Relaxed structures: I4/mmm In(110) on I4/m Nb5Te4(100)

10 cells of In(110) on 3 of Nb5Te4(100), with [2-2-1] along [010]; the film is strained by +4.9% and −1.4% in the plane and −2.9% along its normal. The learned potential PET-MAD placed the film on the substrate, for up to three pairs of terminations. DFT then relaxed up to 6 Å on each side of the interface, with the rest of the substrate held and the rest of the film rigid, and the same atoms of each slab alone.

The interface (In50Nb45Te36), relaxed in r2SCAN+rVV10:
131
Lattice="0 10.3364 0 -11.0539 0 0 0 0 40.32" pbc="T T F"
Te -11.053 9.508 6.635
Te -7.368 9.508 6.635
Te -3.683 9.508 6.635
Nb -9.215 0.827 8.194
Nb -5.53 0.827 8.194
Nb -1.845 0.827 8.194
Nb -9.212 8.684 8.741
Nb -5.528 8.684 8.741
Nb -1.843 8.684 8.741
Te -7.369 2.81 9.251
Te -3.685 2.81 9.251
Te 0 2.81 9.251
Nb -7.37 0.001 10.17
Nb -3.685 0.001 10.17
Nb -0.001 0.001 10.17
Te -7.371 7.383 10.532
Te -3.686 7.383 10.532
Te -0.002 7.383 10.532
Nb -9.211 1.941 11.265
Nb -5.526 1.941 11.265
Nb -1.842 1.941 11.265
Nb -9.211 9.048 11.969
Nb -5.526 9.048 11.969
Nb -1.842 9.048 11.969
Te -9.211 4.548 12.231
Te -5.527 4.548 12.231
Te -1.842 4.548 12.231
Te -7.369 0.628 12.983
Te -3.685 0.628 12.983
Te 0 0.628 12.983
Nb -7.369 6.403 13.256
Nb -3.685 6.403 13.256
Nb 0 6.403 13.256
Nb -7.369 3.223 13.967
Nb -3.685 3.223 13.967
Nb 0 3.223 13.967
Te -9.212 8.117 14.574
Te -5.527 8.117 14.574
Te -1.842 8.117 14.574
Nb -9.212 5.168 15.202
Nb -5.527 5.168 15.202
Nb -1.842 5.168 15.202
Te -9.212 2.219 15.829
Te -5.527 2.219 15.829
Te -1.842 2.219 15.829
Nb -7.369 7.113 16.437
Nb -3.685 7.113 16.437
Nb 0 7.113 16.437
Nb -7.369 3.933 17.147
Nb -3.685 3.933 17.147
Nb 0 3.933 17.147
Te -3.664 9.749 17.337
Te 0.001 9.777 17.347
Te -7.421 9.7 17.447
Te -5.527 5.812 18.135
Te -1.835 5.797 18.131
Te -9.222 5.83 18.169
Nb -5.559 1.214 18.409
Nb -1.834 1.315 18.417
Nb -9.224 1.297 18.495
Nb -5.462 8.411 19.063
Nb -1.77 8.421 19.053
Nb -9.385 8.448 19.182
Te -3.742 2.97 19.735
Te -7.312 2.992 19.783
Te -0.035 3.004 19.929
Nb -3.658 10.289 20.241
Nb -0.105 0.058 20.311
Nb -7.322 10.266 20.333
Te -3.635 7.216 20.885
Te -0.105 7.173 21.04
Te -7.374 7.412 21.018
Nb -5.492 1.658 21.625
Nb -8.978 1.781 21.599
Nb -2.155 1.841 21.652
Nb -9.514 9.141 22.094
Nb -5.22 9.119 22.137
Nb -1.882 9.231 22.132
In -9.831 4.342 22.947
In -4.305 4.066 23.005
Te -0.006 0.987 23.273
Te -7.389 0.133 23.356
In -7.118 3.374 23.53
Te -3.698 0.601 23.628
In -1.554 4.297 23.76
In -5.9 6.592 23.84
In -8.885 6.944 24.084
In -2.983 7.219 24.103
In -0.315 8.525 24.545
In -4.498 4.791 26.255
In -9.939 4.951 26.32
In -4.888 8.611 26.281
In -7.32 0.226 26.436
In -4.597 1.606 26.511
In -10.107 1.652 26.497
In -1.811 2.862 26.475
In -7.378 3.342 26.454
In -1.657 6.087 26.568
In -7.153 6.596 26.63
In -1.971 9.632 26.872
In -9.737 8.612 27
In -10.88 0.282 29.187
In -3.142 1.316 29.187
In -6.459 2.349 29.187
In -9.775 3.383 29.187
In -2.037 4.416 29.187
In -5.353 5.45 29.187
In -8.669 6.484 29.187
In -0.932 7.517 29.187
In -4.248 8.551 29.187
In -7.564 9.585 29.187
In -5.354 0.276 31.454
In -8.67 1.309 31.454
In -0.932 2.343 31.454
In -4.249 3.377 31.454
In -7.565 4.41 31.454
In -10.881 5.444 31.454
In -3.143 6.477 31.454
In -6.459 7.511 31.454
In -9.776 8.545 31.454
In -2.038 9.578 31.454
In -10.881 0.278 33.743
In -3.143 1.312 33.743
In -6.46 2.346 33.743
In -9.776 3.379 33.743
In -2.038 4.413 33.743
In -5.354 5.447 33.743
In -8.67 6.48 33.743
In -0.933 7.514 33.743
In -4.249 8.547 33.743
In -7.565 9.581 33.743

The strained slab of I4/mmm In(110) alone (In50), relaxed in r2SCAN+rVV10:
50
Lattice="0 10.3364 0 -11.0539 0 0 0 0 22.4" pbc="T T F"
In -0.017 0.248 6.566
In -3.333 1.281 6.566
In -6.649 2.315 6.566
In -9.965 3.349 6.566
In -2.228 4.382 6.566
In -5.544 5.416 6.566
In -8.86 6.45 6.566
In -1.122 7.483 6.566
In -4.438 8.517 6.566
In -7.755 9.551 6.566
In -5.543 0.248 8.898
In -8.859 1.282 8.898
In -1.121 2.315 8.898
In -4.438 3.349 8.898
In -7.754 4.383 8.898
In -0.016 5.416 8.898
In -3.332 6.45 8.898
In -6.648 7.484 8.898
In -9.964 8.517 8.898
In -2.227 9.551 8.898
In -0.014 0.249 11.2
In -3.33 1.283 11.2
In -6.647 2.316 11.2
In -9.963 3.35 11.2
In -2.225 4.384 11.2
In -5.541 5.417 11.2
In -8.857 6.451 11.2
In -1.12 7.484 11.2
In -4.436 8.518 11.2
In -7.752 9.552 11.2
In -5.542 0.243 13.466
In -8.858 1.276 13.466
In -1.12 2.31 13.466
In -4.437 3.344 13.466
In -7.753 4.377 13.466
In -0.015 5.411 13.466
In -3.331 6.445 13.466
In -6.647 7.478 13.466
In -9.964 8.512 13.466
In -2.226 9.546 13.466
In -0.015 0.245 15.756
In -3.331 1.279 15.756
In -6.648 2.313 15.756
In -9.964 3.346 15.756
In -2.226 4.38 15.756
In -5.542 5.414 15.756
In -8.858 6.447 15.756
In -1.121 7.481 15.756
In -4.437 8.515 15.756
In -7.753 9.548 15.756
